Relaxed structures from a DFT study of interstitial O near the interface of SiO2 on Si(110)

They can include metastable forms and reference structures, such as a clean host or a free molecule. Learned potentials proposed many of the starting structures, and made any amorphous part.

A periodic cell (H6O74Si152, charge -2), relaxed in r2SCAN:
232
Lattice="10.8886 0 0 0 11.5491 0 -0.1241 0.8352 31.0585" pbc="T T T"
Si 1.516 4.105 0.536
Si 1.494 0.325 0.614
Si 7.92 2.168 0.628
Si 7.952 6.083 0.62
Si 2.86 6.058 0.679
Si 1.428 7.907 0.674
Si 2.716 9.876 0.715
Si 6.623 0.216 0.849
Si 2.901 2.208 0.774
Si 6.656 4.14 0.843
Si 8.067 9.934 0.809
Si 6.686 8.041 0.855
Si 9.487 2.213 2.425
Si 0.017 4.127 2.433
Si 9.5 6.048 2.443
Si -0.001 0.311 2.49
Si 10.866 7.966 2.547
Si 9.528 9.92 2.624
Si 4.053 6.052 2.701
Si 3.978 9.893 2.704
Si 5.332 0.259 2.771
Si 4.034 2.217 2.798
Si 5.385 4.13 2.78
Si 5.372 8.003 2.771
Si 8.168 2.207 4.443
Si 1.266 0.295 4.516
Si 1.259 4.141 4.484
Si 8.166 6.052 4.459
Si 1.269 7.976 4.537
Si 6.794 0.286 4.59
Si 2.611 2.219 4.626
Si 6.812 4.13 4.6
Si 2.63 6.057 4.561
Si 6.807 7.983 4.604
Si 2.611 9.909 4.588
Si 8.16 9.914 4.561
Si 9.456 2.209 6.421
Si 10.817 4.136 6.44
Si 9.46 6.062 6.441
Si 5.394 0.293 6.493
Si 10.823 0.294 6.468
Si 4.022 2.218 6.508
Si 5.401 4.135 6.495
Si 4.027 6.057 6.469
Si 5.394 7.984 6.497
Si 10.819 7.982 6.478
Si 4.022 9.913 6.484
Si 9.473 9.915 6.502
Si 1.302 0.294 8.402
Si 6.73 0.303 8.422
Si 2.668 2.218 8.429
Si 8.107 2.217 8.354
Si 1.298 4.14 8.378
Si 6.73 4.13 8.426
Si 2.667 6.062 8.397
Si 8.08 6.06 8.37
Si 1.304 7.987 8.398
Si 6.726 7.993 8.435
Si 2.664 9.915 8.418
Si 8.084 9.923 8.409
Si 10.802 0.315 10.313
Si 9.41 2.221 10.306
Si 10.801 4.125 10.287
Si 4.012 6.062 10.334
Si 9.448 6.057 10.288
Si 10.792 7.989 10.305
Si 9.459 9.928 10.318
Si 5.387 0.288 10.364
Si 4.021 2.216 10.357
Si 5.391 4.144 10.368
Si 5.365 7.997 10.366
Si 4.003 9.925 10.361
Si 1.26 4.137 12.227
Si 2.602 6.084 12.224
Si 8.087 6.053 12.213
Si 1.24 7.992 12.242
Si 8.103 9.933 12.243
Si 6.775 0.333 12.266
Si 2.623 2.213 12.259
Si 6.776 4.092 12.269
Si 6.76 8.002 12.274
Si 2.594 9.905 12.267
Si 1.247 11.852 12.268
Si 8.21 2.212 12.377
Si 4.038 2.199 14.139
Si 5.325 4.169 14.137
Si 4.009 6.123 14.104
Si 9.463 6.066 14.131
Si 5.326 11.792 14.132
Si 10.826 4.137 14.177
Si 5.383 8.009 14.193
Si 10.813 7.994 14.213
Si 3.956 9.875 14.185
Si 9.468 9.929 14.172
Si 10.815 11.86 14.229
Si 9.537 2.239 14.69
Si 7.264 2.209 15.016
Si 1.46 4.166 15.993
Si 8.063 6.039 16.018
Si 2.724 2.18 16.073
Si 6.637 4.183 16.07
Si 2.728 6.1 16.064
Si 8.059 9.947 16.056
Si 1.337 11.812 16.141
Si 6.629 11.788 16.072
Si 1.279 7.974 16.177
Si 6.728 8.004 16.16
Si 2.671 9.878 16.185
O 9.758 2.299 16.387
Si 9.511 5.949 17.846
Si 4.062 2.189 18.025
Si 9.943 2.388 17.988
Si 0.31 4.308 17.987
Si 4.049 6.044 18.017
Si 10.666 7.996 18.04
Si 9.411 10.009 17.957
Si 5.378 11.788 18.045
Si 5.398 4.12 18.065
Si 5.342 7.961 18.116
Si 0.026 11.808 18.114
Si 3.978 9.93 18.186
O 8.546 2.781 18.79
H 3.147 2.193 19.209
O 8.575 5.51 19.155
O 8.498 10.109 19.343
O 6.372 4.081 19.425
O 1.173 4.498 19.385
O 3.176 6.188 19.426
O 6.361 11.72 19.385
O 0.923 11.578 19.482
Si 7.977 4.071 19.605
O 6.16 7.689 19.557
O 3.098 10.097 19.606
Si 7.402 10.853 20.249
Si 2.012 5.514 20.305
Si 0.241 7.964 20.337
Si 1.79 10.604 20.419
O 1.061 6.671 20.907
H 9.785 7.932 20.947
O 0.952 9.313 20.918
Si 6.15 8.167 21.084
O 6.677 9.697 21.134
O 8.434 3.916 21.152
O 8.088 11.887 21.299
O 2.605 4.68 21.55
O 4.674 8.169 21.779
O 2.058 11.423 21.79
O 7.023 7.165 22.042
O 3.058 2.164 22.336
O 5.001 3.946 22.38
Si 3.398 3.732 22.545
Si 8.803 4.499 22.6
O 9.222 6.071 22.683
Si 7.72 0.781 22.803
Si 2.143 0.986 22.949
O 6.581 1.918 22.861
O 10.044 3.671 23.21
Si 8.16 7.187 23.205
Si 6.131 3.369 23.389
Si 4.514 8.301 23.381
O 8.501 8.778 23.418
O 0.736 1.608 23.465
O 7.449 4.296 23.489
O 9.052 1.256 23.561
O 7.106 11.08 23.588
O 3.327 9.313 23.757
H 0.538 9.636 23.8
Si 10.243 2.254 23.966
O 4.131 6.844 24.001
O 5.906 8.833 24.028
O 3.001 4.04 24.096
Si 7.316 9.616 24.184
O 2.793 11.809 24.254
O 0.894 9.949 24.635
Si 2.477 10.285 24.732
O 7.871 6.755 24.764
O 5.429 3.308 24.863
Si 3.969 3.801 25.378
Si 3.621 6.687 25.535
O 10.138 2.508 25.573
O 2.017 6.917 25.624
O 7.667 9.822 25.753
O 10.285 7.117 25.907
Si 8.813 6.435 26.046
O 9.07 4.842 26.124
O 4.05 5.24 26.127
H 6.795 12.19 26.199
O 3.336 2.674 26.332
O 2.89 10.058 26.285
O 4.365 7.853 26.356
Si 9.471 3.406 26.745
Si 0.809 7.028 26.69
Si 6.839 10.831 26.736
O 5.352 10.263 26.904
Si 4.094 9.29 27.047
O 8.133 2.768 27.411
O 8.098 7.011 27.378
O 1.382 1.305 27.556
Si 2.665 2.269 27.734
O 0.878 5.75 27.66
O 1.032 8.294 27.657
O 10.487 3.565 27.999
O 7.502 10.841 28.21
O 9.878 12.011 28.338
O 2.185 3.625 28.485
O 9.705 9.411 28.496
O 3.725 1.456 28.649
Si 0.801 4.457 28.601
O 3.877 8.929 28.61
O 7.349 4.937 28.674
Si 0.557 12.114 28.735
O 5.911 2.819 28.836
Si 7.434 3.339 28.762
Si 7.393 6.537 28.751
O 5.887 7.137 28.838
Si 0.384 9.168 28.833
O 1.134 10.606 28.89
Si 8.948 10.79 28.883
Si 4.756 8.005 29.621
Si 4.798 2.043 29.706
O 8.282 2.911 30.084
O 0.561 4.864 30.145
O 8.272 6.971 30.055
O 0.686 1.325 30.159
O 0.502 8.501 30.295
O 3.742 7.021 30.414
O 8.847 10.884 30.485
O 5.53 0.883 30.554
O 5.524 9.001 30.627
H 3.528 10.707 30.626
O 4.002 3.032 30.706
H 5.583 5.033 30.76

A periodic cell (H6O74Si152, charge -2), relaxed in r2SCAN:
232
Lattice="10.8886 0 0 0 11.5491 0 -0.1241 0.8352 31.0585" pbc="T T T"
Si 1.527 4.1 0.532
Si 1.505 0.317 0.612
Si 7.934 2.159 0.618
Si 7.965 6.08 0.64
Si 2.872 6.048 0.683
Si 1.44 7.899 0.67
Si 2.73 9.869 0.701
Si 6.632 0.209 0.826
Si 2.91 2.201 0.765
Si 6.675 4.131 0.848
Si 8.077 9.927 0.807
Si 6.693 8.036 0.857
Si 9.509 2.198 2.415
Si 0.037 4.112 2.429
Si 9.525 6.036 2.444
Si 0.02 0.296 2.488
Si 0 7.954 2.547
Si 9.547 9.906 2.619
Si 4.073 6.039 2.699
Si 3.996 9.881 2.688
Si 5.35 0.247 2.754
Si 4.053 2.205 2.787
Si 5.404 4.116 2.783
Si 5.388 7.991 2.772
Si 8.189 2.193 4.426
Si 1.298 0.278 4.506
Si 1.291 4.121 4.476
Si 8.193 6.031 4.45
Si 1.3 7.957 4.531
Si 6.82 0.268 4.567
Si 2.644 2.202 4.623
Si 6.834 4.114 4.603
Si 2.66 6.037 4.561
Si 6.835 7.961 4.595
Si 2.64 9.891 4.575
Si 8.184 9.896 4.554
Si 9.495 2.191 6.392
Si 10.853 4.118 6.429
Si 9.49 6.038 6.425
Si 5.429 0.271 6.473
Si 10.858 0.271 6.454
Si 4.064 2.202 6.503
Si 5.45 4.115 6.516
Si 4.062 6.029 6.468
Si 5.433 7.955 6.488
Si 10.848 7.958 6.467
Si 4.07 9.885 6.457
Si 9.509 9.893 6.488
Si 8.126 2.2 8.313
Si 1.371 0.258 8.363
Si 6.774 0.266 8.399
Si 2.719 2.196 8.429
Si 1.34 4.113 8.365
Si 2.712 6.037 8.399
Si 8.125 6.032 8.357
Si 1.347 7.957 8.375
Si 6.773 7.964 8.423
Si 2.708 9.875 8.376
Si 8.133 9.889 8.398
Si 6.75 4.116 8.475
Si 9.539 2.14 10.183
Si 4.096 2.239 10.342
Si -0.036 4.11 10.288
Si 4.092 6.012 10.312
Si 9.512 6.058 10.261
Si -0.005 7.968 10.307
Si 5.401 7.972 10.341
Si 4.025 9.884 10.324
Si 9.513 9.884 10.308
Si 0.013 11.788 10.285
Si 5.373 11.802 10.296
Si 5.517 4.132 10.501
Si 8.135 2.001 12.017
Si 2.679 2.182 12.224
Si 1.355 4.133 12.207
Si 2.699 6.065 12.209
Si 8.157 6.096 12.171
Si 8.163 9.862 12.244
Si 6.748 11.714 12.184
Si 1.329 7.984 12.268
Si 6.784 7.979 12.252
Si 2.674 9.918 12.27
Si 1.286 11.831 12.283
Si 7.065 4.041 12.524
O 8.208 3.88 13.841
Si 9.268 2.487 14.039
Si 4.05 2.177 14.133
Si 0.04 4.157 14.144
Si 4.063 6.067 14.133
Si 9.521 6.079 14.106
Si 5.42 11.822 14.139
Si 10.749 0.448 14.178
Si 5.368 4.109 14.175
Si -0.039 8.015 14.206
Si 5.415 7.985 14.198
Si 4.038 9.902 14.217
Si 9.53 9.964 14.171
Si 1.5 4.11 15.971
Si 8.066 6.032 15.973
Si 2.724 6.086 16.048
Si 8.079 9.896 16.04
Si 2.764 2.139 16.083
Si 8.179 2.164 16.093
Si 6.75 4.079 16.099
Si 1.291 11.845 16.072
Si 6.768 11.83 16.074
Si 1.306 7.984 16.157
Si 6.717 7.974 16.184
Si 2.665 9.914 16.178
Si 0.164 4.184 17.842
Si 9.49 5.936 17.795
Si 9.627 2.309 17.95
Si 9.414 9.964 17.946
Si 4.109 2.181 18.029
Si 5.442 4.118 18.05
Si 4.025 5.996 17.995
Si 10.677 7.962 18.002
Si -0.041 11.815 18.034
Si 5.436 11.791 18.011
Si 5.292 7.942 18.144
Si 3.984 9.966 18.163
O 8.592 5.512 19.134
H 3.192 2.154 19.212
O 8.629 2.758 19.203
O 0.979 4.34 19.301
O 3.051 6.002 19.336
O 6.367 4.119 19.442
O 8.53 10.085 19.355
O 0.852 11.588 19.416
O 6.415 11.709 19.35
O 6.114 7.682 19.59
O 3.117 10.239 19.569
Si 7.958 4.14 19.717
Si 1.87 5.346 20.204
Si 7.433 10.847 20.246
Si 0.254 7.921 20.287
Si 1.755 10.636 20.358
O 0.986 6.556 20.819
O 1.033 9.258 20.803
H 9.815 7.95 20.937
Si 6.119 8.194 21.106
O 6.676 9.712 21.131
O 8.28 4.155 21.286
O 8.098 11.885 21.304
O 2.489 4.522 21.451
O 1.96 11.451 21.744
O 4.635 8.229 21.783
O 6.975 7.211 22.103
O 3.102 2.107 22.375
O 4.951 3.997 22.361
Si 3.352 3.701 22.504
Si 8.735 4.614 22.733
Si 7.705 0.844 22.781
O 6.609 2.024 22.783
O 9.196 6.175 22.831
Si 2.088 0.978 22.931
O 9.981 3.737 23.25
Si 8.098 7.282 23.28
O 0.714 1.691 23.423
Si 6.089 3.427 23.377
Si 4.452 8.345 23.383
O 8.419 8.876 23.454
O 9.032 1.296 23.564
O 7.378 4.379 23.62
O 7.023 11.186 23.586
O 3.2 9.276 23.763
Si 10.22 2.302 23.959
O 2.932 4.066 24.042
O 4.133 6.87 23.997
O 5.814 8.945 24.043
Si 7.229 9.726 24.194
O 2.687 11.784 24.252
H 0.402 9.201 24.442
O 0.787 10.059 24.63
Si 2.387 10.27 24.748
O 5.342 3.279 24.822
O 7.813 6.862 24.845
Si 3.891 3.803 25.328
Si 3.608 6.702 25.523
O 10.139 2.543 25.572
O 2.003 6.965 25.611
O 7.599 9.928 25.758
O 10.286 7.164 25.904
O 9.074 4.891 26.123
O 3.995 5.236 26.091
Si 8.806 6.486 26.071
H 6.686 0.714 26.292
O 3.255 2.684 26.29
O 2.867 10.033 26.285
O 4.361 7.846 26.368
Si 9.467 3.445 26.735
Si 0.808 7.036 26.696
Si 6.777 10.889 26.785
O 5.311 10.277 26.967
Si 4.069 9.279 27.063
O 8.128 2.801 27.394
O 8.139 7.048 27.429
O 1.369 1.302 27.564
O 0.887 5.745 27.64
Si 2.648 2.274 27.717
O 1.025 8.294 27.674
O 10.474 3.588 27.999
O 7.485 10.863 28.238
O 9.867 12.019 28.344
O 2.178 3.623 28.488
O 9.696 9.418 28.489
O 3.74 1.474 28.608
Si 0.801 4.464 28.598
O 3.851 8.9 28.624
O 7.365 4.954 28.683
Si 0.546 12.117 28.743
O 5.919 2.838 28.83
Si 7.442 3.355 28.757
Si 7.41 6.552 28.778
O 5.9 7.144 28.847
Si 0.371 9.172 28.845
O 1.122 10.608 28.901
Si 8.94 10.796 28.887
Si 4.757 7.995 29.629
Si 4.804 2.05 29.684
O 8.293 2.913 30.073
O 0.57 4.882 30.141
O 8.289 6.977 30.081
O 0.681 1.327 30.166
O 0.489 8.5 30.303
O 3.761 6.995 30.422
O 5.537 0.886 30.529
O 8.865 10.873 30.491
O 5.523 8.996 30.634
H 3.535 10.705 30.607
O 4.003 3.027 30.69
H 5.602 5.028 30.766

A periodic cell (H6O74Si152, charge -2), relaxed in r2SCAN:
232
Lattice="10.8886 0 0 0 11.5491 0 -0.1241 0.8352 31.0585" pbc="T T T"
Si 1.535 4.141 0.536
Si 1.524 0.367 0.623
Si 7.956 2.209 0.616
Si 2.882 6.091 0.688
Si 7.99 6.128 0.65
Si 1.458 7.948 0.691
Si 2.749 9.918 0.711
Si 6.658 0.262 0.84
Si 2.931 2.251 0.765
Si 6.699 4.183 0.848
Si 8.095 9.975 0.824
Si 6.719 8.084 0.874
Si 9.525 2.254 2.423
Si 0.052 4.168 2.433
Si 0.037 0.353 2.495
Si 9.545 6.095 2.457
Si 0.017 8.013 2.56
Si 9.566 9.965 2.633
Si 4.091 6.091 2.701
Si 4.019 9.939 2.696
Si 5.37 0.305 2.761
Si 4.072 2.261 2.788
Si 5.423 4.17 2.778
Si 5.405 8.044 2.78
Si 8.195 2.237 4.43
Si 1.313 0.329 4.509
Si 1.304 4.178 4.47
Si 8.201 6.087 4.452
Si 1.316 8.012 4.537
Si 6.829 0.32 4.579
Si 2.649 2.253 4.611
Si 6.853 4.166 4.596
Si 2.668 6.09 4.553
Si 6.843 8.015 4.609
Si 2.652 9.943 4.577
Si 8.189 9.945 4.556
Si 10.856 0.302 6.445
Si 9.502 2.228 6.396
Si 10.85 4.153 6.414
Si 9.499 6.083 6.425
Si 5.416 0.296 6.467
Si 4.054 2.23 6.492
Si 5.427 4.144 6.472
Si 4.056 6.071 6.46
Si 5.42 7.99 6.487
Si 10.854 7.999 6.462
Si 4.052 9.921 6.476
Si 9.506 9.931 6.49
Si 8.116 2.204 8.302
Si 8.109 6.054 8.339
Si 1.33 0.281 8.375
Si 6.759 0.283 8.388
Si 2.682 2.203 8.392
Si 1.325 4.132 8.351
Si 6.762 4.132 8.392
Si 2.685 6.05 8.372
Si 1.33 7.98 8.384
Si 6.757 7.984 8.417
Si 2.684 9.898 8.39
Si 8.111 9.902 8.383
Si 9.474 2.187 10.217
Si 10.824 4.115 10.249
Si 4.023 2.185 10.316
Si 5.38 4.11 10.292
Si 4.028 6.04 10.304
Si 9.462 6.039 10.263
Si 5.383 7.962 10.333
Si 10.822 7.95 10.291
Si 4.018 9.885 10.332
Si 9.473 9.883 10.299
Si 5.376 11.801 10.286
Si 10.828 11.802 10.282
Si 8.081 2.153 12.104
Si 2.621 2.157 12.203
Si 1.283 4.101 12.186
Si 6.742 4.097 12.2
Si 2.641 6.023 12.199
Si 8.102 6.02 12.185
Si 1.265 7.931 12.233
Si 2.624 9.839 12.245
Si 8.111 9.858 12.218
Si 1.275 11.777 12.234
Si 6.737 11.774 12.193
Si 6.74 7.95 12.265
Si 9.438 2.147 13.996
Si 4.004 2.124 14.096
Si 5.319 4.071 14.078
Si 10.803 4.061 14.106
Si 4.011 6.028 14.114
Si 9.46 6.004 14.106
Si 5.294 11.719 14.053
Si 5.374 7.934 14.201
Si 10.822 7.923 14.182
Si 3.94 9.808 14.2
Si 9.454 9.842 14.157
Si 10.802 11.771 14.163
Si 7.931 2.108 15.764
Si 1.398 4.039 15.943
Si 6.623 11.73 15.949
Si 2.712 2.098 16.04
Si 6.673 4.072 15.974
Si 2.676 5.993 16.046
Si 8.056 5.971 15.987
Si 8.055 9.873 16.05
Si 1.264 11.789 16.119
Si 1.259 7.903 16.164
Si 6.717 7.928 16.169
Si 2.62 9.837 16.189
O 8.93 1.927 17.046
Si 9.491 5.886 17.828
Si 0.225 4.183 17.91
Si 4.064 2.112 17.977
Si 5.429 4.018 17.967
Si 4.045 5.934 17.974
Si 10.653 7.929 18.031
Si 9.402 9.952 17.974
Si 5.406 11.733 17.957
Si 5.32 7.875 18.12
Si 4 9.879 18.166
Si 0.038 11.741 18.153
Si 9.858 2.278 18.317
H 3.18 2.12 19.184
O 8.584 5.48 19.161
O 6.439 3.939 19.283
O 1.147 4.357 19.285
O 6.423 11.689 19.27
O 3.184 6.014 19.389
O 8.508 10.045 19.374
O 1.04 11.435 19.415
O 8.828 2.77 19.499
O 6.094 7.625 19.592
O 3.255 10.094 19.652
Si 7.963 4.117 19.775
Si 1.986 5.354 20.234
Si 7.392 10.831 20.227
Si 0.295 7.885 20.322
Si 1.894 10.528 20.426
O 1.043 6.523 20.826
O 1.114 9.184 20.863
H 9.866 7.919 20.989
Si 6.106 8.164 21.105
O 6.606 9.704 21.091
O 8.04 11.875 21.286
O 8.023 4.295 21.36
O 2.573 4.523 21.483
O 4.637 8.173 21.81
O 2.061 11.406 21.775
O 7.013 7.219 22.092
O 3.143 2.098 22.392
O 5.006 3.987 22.422
Si 3.408 3.688 22.548
Si 7.711 0.813 22.788
O 6.652 2.022 22.842
Si 8.691 4.612 22.77
Si 2.131 0.965 22.947
O 9.206 6.154 22.872
O 9.943 3.662 23.116
Si 8.12 7.292 23.286
O 0.738 1.68 23.39
Si 4.468 8.324 23.41
O 8.443 8.886 23.442
O 9.075 1.209 23.541
Si 6.124 3.412 23.46
O 7.008 11.16 23.578
O 7.415 4.348 23.758
O 3.238 9.284 23.784
Si 10.224 2.273 23.911
O 4.136 6.856 24.032
O 5.845 8.908 24.05
O 2.958 4.054 24.073
Si 7.246 9.712 24.203
O 2.704 11.787 24.283
H 0.394 9.206 24.604
O 0.808 10.07 24.613
Si 2.406 10.268 24.768
O 5.349 3.254 24.885
O 7.83 6.897 24.856
Si 3.901 3.799 25.374
O 10.124 2.582 25.511
Si 3.62 6.704 25.563
O 2.018 6.981 25.646
O 7.629 9.931 25.758
O 10.306 7.215 25.914
O 9.118 4.934 26.117
O 4.002 5.236 26.128
Si 8.828 6.525 26.082
H 6.731 0.723 26.277
O 3.247 2.684 26.317
O 2.87 10.025 26.304
O 4.383 7.852 26.393
Si 9.483 3.471 26.711
Si 0.817 7.063 26.727
Si 6.801 10.901 26.779
O 5.326 10.299 26.922
Si 4.093 9.295 27.074
O 8.141 2.843 27.376
O 8.159 7.082 27.436
O 1.373 1.319 27.587
O 0.877 5.767 27.659
O 1.037 8.318 27.704
Si 2.65 2.288 27.753
O 10.501 3.589 27.968
O 7.49 10.87 28.238
O 9.868 12.042 28.346
O 2.185 3.647 28.507
O 9.703 9.44 28.501
O 3.75 1.499 28.638
Si 0.799 4.477 28.61
O 3.888 8.947 28.638
Si 7.457 3.391 28.749
O 7.378 4.99 28.671
O 5.936 2.866 28.818
Si 7.43 6.587 28.789
Si 0.541 12.143 28.766
O 5.924 7.187 28.859
Si 0.375 9.199 28.872
O 1.122 10.636 28.923
Si 8.944 10.818 28.897
Si 4.784 8.037 29.649
Si 4.825 2.091 29.697
O 8.312 2.957 30.064
O 0.558 4.895 30.149
O 8.315 7.01 30.086
O 0.675 1.362 30.182
O 0.49 8.535 30.331
O 3.776 7.041 30.428
O 5.561 0.934 30.543
O 8.871 10.911 30.496
O 5.547 9.04 30.649
H 3.555 10.755 30.617
O 4.03 3.084 30.691
H 5.628 5.086 30.763

A periodic cell (H6O74Si152), relaxed in r2SCAN:
232
Lattice="10.8886 0 0 0 11.5491 0 -0.1241 0.8352 31.0585" pbc="T T T"
Si 1.521 4.095 0.527
Si 1.495 0.314 0.595
Si 7.916 2.158 0.614
Si 7.948 6.073 0.629
Si 2.861 6.048 0.664
Si 1.428 7.896 0.661
Si 2.715 9.865 0.689
Si 6.631 0.2 0.832
Si 2.903 2.196 0.758
Si 6.655 4.128 0.836
Si 6.684 8.033 0.846
Si 8.073 9.919 0.796
Si 9.492 2.196 2.414
Si 0.02 4.11 2.419
Si 9.507 6.033 2.434
Si 0.002 0.294 2.473
Si 10.871 7.951 2.537
Si 9.535 9.902 2.612
Si 4.057 6.038 2.684
Si 3.979 9.878 2.677
Si 5.333 0.242 2.751
Si 4.037 2.198 2.783
Si 5.38 4.113 2.767
Si 5.37 7.99 2.758
Si 8.163 2.189 4.424
Si 8.166 6.034 4.434
Si 1.274 0.275 4.489
Si 1.271 4.12 4.457
Si 2.636 6.038 4.541
Si 1.279 7.956 4.517
Si 8.162 9.893 4.541
Si 6.798 0.263 4.563
Si 2.617 2.198 4.609
Si 6.814 4.113 4.58
Si 6.809 7.964 4.582
Si 2.616 9.89 4.56
Si 10.825 0.268 6.432
Si 9.47 2.188 6.39
Si 10.821 4.118 6.398
Si 4.035 6.035 6.445
Si 9.467 6.041 6.403
Si 5.399 0.266 6.461
Si 4.034 2.195 6.486
Si 5.409 4.114 6.472
Si 5.401 7.963 6.472
Si 10.824 7.958 6.45
Si 4.029 9.889 6.451
Si 9.48 9.889 6.477
Si 8.104 2.187 8.321
Si 1.303 4.114 8.324
Si 8.102 6.044 8.333
Si 1.309 0.267 8.353
Si 6.741 0.262 8.387
Si 2.668 2.192 8.397
Si 6.747 4.114 8.396
Si 2.671 6.037 8.366
Si 1.308 7.957 8.366
Si 6.74 7.966 8.403
Si 2.659 9.885 8.371
Si 8.105 9.888 8.39
Si 9.467 2.178 10.239
Si 10.822 4.115 10.241
Si 4.014 2.187 10.328
Si 5.37 4.115 10.309
Si 4.02 6.043 10.297
Si 9.469 6.049 10.25
Si -0.042 7.963 10.303
Si 5.367 7.979 10.318
Si 3.993 9.882 10.305
Si 9.484 9.885 10.301
Si 5.353 11.794 10.29
Si 10.841 11.81 10.285
Si 8.028 2.142 12.104
Si 8.057 6.073 12.136
Si 1.297 4.123 12.166
Si 6.74 4.115 12.212
Si 2.668 6.043 12.223
Si 1.309 7.968 12.249
Si 6.727 8 12.239
Si 8.138 9.885 12.231
Si 1.303 11.804 12.226
Si 6.715 11.76 12.191
Si 2.65 2.189 12.251
Si 2.675 9.889 12.264
Si 10.604 4.1 13.899
Si 9.377 2.126 13.983
Si 9.394 6.098 14.038
Si 4.066 2.177 14.143
Si 4.076 6.052 14.119
Si 5.411 11.808 14.15
Si 5.41 4.104 14.159
Si -0.044 7.955 14.184
Si 5.406 7.985 14.207
Si 4.02 9.894 14.222
Si 9.487 9.883 14.18
Si -0.051 11.829 14.151
O 0.412 3.936 15.362
Si 8.216 2.207 16.015
Si 8.094 6.035 15.995
Si 6.781 4.092 16.077
Si 2.783 6.102 16.056
Si 8.079 9.89 16.079
Si 6.794 11.847 16.062
Si 1.311 11.87 16.103
Si 2.878 2.1 16.155
Si 1.292 7.948 16.159
Si 6.7 7.963 16.203
Si 2.643 9.897 16.169
Si 1.701 4.087 16.357
Si 9.553 5.918 17.818
Si 9.651 2.347 17.929
Si 4.036 5.977 18.02
Si 10.71 7.949 18.035
Si 9.445 9.946 17.977
Si 5.496 11.749 18.025
Si -0.055 11.838 18.04
Si 4.198 2.127 18.094
Si 5.466 4.102 18.056
Si 0.252 4.188 18.121
Si 5.287 7.925 18.192
Si 3.978 9.958 18.16
O 8.559 2.764 19.105
O 8.592 5.513 19.112
H 3.26 2.145 19.259
O 2.981 5.854 19.276
O 6.48 11.625 19.336
O 6.373 4.157 19.443
O 8.6 10.05 19.399
O 0.889 11.685 19.385
O 3.107 10.268 19.541
O 6.142 7.693 19.602
Si 7.966 4.146 19.72
O 0.814 4.375 19.671
Si 0.292 7.978 20.335
Si 1.765 10.719 20.349
Si 7.488 10.808 20.288
Si 1.884 5.39 20.359
O 0.978 9.378 20.775
O 1.139 6.711 20.912
H 9.841 7.939 20.95
Si 6.15 8.169 21.141
O 6.719 9.683 21.16
O 8.345 4.122 21.268
O 8.124 11.884 21.313
O 2.588 4.637 21.584
O 2.012 11.523 21.716
O 4.659 8.193 21.79
O 7.016 7.173 22.102
O 3.136 2.156 22.381
O 5.021 4.001 22.422
Si 3.424 3.732 22.591
Si 8.796 4.592 22.727
Si 7.748 0.827 22.808
O 6.649 2.004 22.822
O 9.24 6.157 22.808
Si 2.144 1.011 22.944
O 10.043 3.72 23.239
Si 8.139 7.253 23.285
Si 6.152 3.411 23.432
Si 4.47 8.321 23.397
O 0.769 1.694 23.457
O 8.45 8.848 23.458
O 9.089 1.279 23.557
O 7.453 4.355 23.622
O 7.076 11.158 23.596
O 3.224 9.264 23.756
Si 10.264 2.292 23.975
O 4.152 6.848 24.015
O 5.845 8.92 24.026
O 3.004 4.054 24.128
Si 7.259 9.695 24.206
O 2.761 11.78 24.228
H 0.38 9.262 24.58
O 0.814 10.118 24.568
Si 2.415 10.276 24.732
O 7.848 6.829 24.841
O 5.422 3.28 24.885
Si 3.974 3.801 25.408
O 10.15 2.532 25.581
Si 3.646 6.692 25.552
O 2.039 6.933 25.645
O 7.606 9.89 25.773
O 10.311 7.151 25.91
O 9.099 4.876 26.136
O 4.07 5.245 26.148
Si 8.832 6.469 26.08
O 2.862 10.024 26.274
H 6.742 12.251 26.269
O 3.33 2.677 26.354
O 4.394 7.865 26.362
Si 9.475 3.427 26.747
Si 0.829 7.014 26.712
Si 6.789 10.882 26.779
O 5.304 10.311 26.947
Si 4.078 9.294 27.054
O 8.127 2.791 27.396
O 8.149 7.031 27.428
O 1.375 1.297 27.559
Si 2.657 2.258 27.748
O 0.886 5.728 27.661
O 1.034 8.282 27.68
O 10.476 3.56 28.016
O 7.477 10.85 28.243
O 9.863 12.011 28.333
O 2.177 3.605 28.518
O 9.693 9.409 28.483
Si 0.796 4.443 28.612
O 3.858 8.912 28.615
O 3.718 1.441 28.66
O 7.342 4.942 28.685
Si 0.541 12.11 28.731
O 5.913 2.81 28.833
Si 7.432 3.344 28.754
Si 7.405 6.541 28.77
O 5.902 7.147 28.846
Si 0.367 9.165 28.839
O 1.117 10.602 28.903
Si 8.937 10.787 28.879
Si 4.753 7.998 29.616
Si 4.803 2.031 29.7
O 8.283 2.911 30.077
O 8.283 6.961 30.08
O 0.668 1.323 30.158
O 0.551 4.866 30.153
O 0.473 8.496 30.304
O 3.751 7.001 30.412
O 5.533 0.867 30.548
O 8.866 10.867 30.488
O 5.509 8.996 30.635
H 3.532 10.696 30.606
O 4.019 3.02 30.714
H 5.577 5.029 30.759
